Relaxed crystal structures

SnGe2Si (I-42d), relaxed in HSE06:
{"group": "I-42d", "cell": {"a": 5.838, "c": 11.58}, "sites": [["Sn", "4a", 0, 0, 0], ["Ge", "8d", 0.2831, 0.25, 0.125], ["Si", "4b", 0, 0, 0.5]]}

Li2SnSe3 (Cc), relaxed in HSE06:
{"group": "Cc", "cell": {"a": 12.615, "b": 7.277, "c": 7.84, "beta": 120.81}, "sites": [["Li", "4a", 0, 0.064, 0], ["Li", "4a", 0.1747, 0.4113, 0.5248], ["Sn", "4a", 0.3165, 0.0849, -0.0085], ["Se", "4a", 0.1246, 0.0957, 0.3751], ["Se", "4a", 0.2924, 0.4142, 0.8961], ["Se", "4a", 0.4549, 0.0781, 0.3794]]}

Na2CdSnS4 (I-4), relaxed in HSE06:
{"group": "I-4", "cell": {"a": 6.372, "c": 10.663}, "sites": [["Na", "2a", 0, 0, 0], ["Na", "2c", 0, 0.5, 0.25], ["Cd", "2b", 0, 0, 0.5], ["Sn", "2d", 0, 0.5, 0.75], ["S", "8g", 0.21, 0.2647, 0.6275]]}

K2HgSnSe4 (I-42m), relaxed in HSE06:
{"group": "I-42m", "cell": {"a": 8.191, "c": 7.061}, "sites": [["K", "4c", 0, 0.5, 0], ["Hg", "2a", 0, 0, 0], ["Sn", "2b", 0, 0, 0.5], ["Se", "8i", 0.1687, 0.1687, 0.269]]}

Cs2SnSe3 (C2/m), relaxed in HSE06:
{"group": "C2/m", "cell": {"a": 15.122, "b": 7.607, "c": 10.801, "beta": 125.5}, "sites": [["Cs", "4i", 0.0847, 0, 0.3694], ["Cs", "4i", 0.315, 0, 0.1864], ["Sn", "4i", 0.3788, 0, 0.8149], ["Se", "4g", 0, 0.2479, 0], ["Se", "4i", 0.2005, 0, 0.7759], ["Se", "4i", 0.3837, 0, 0.5901]]}
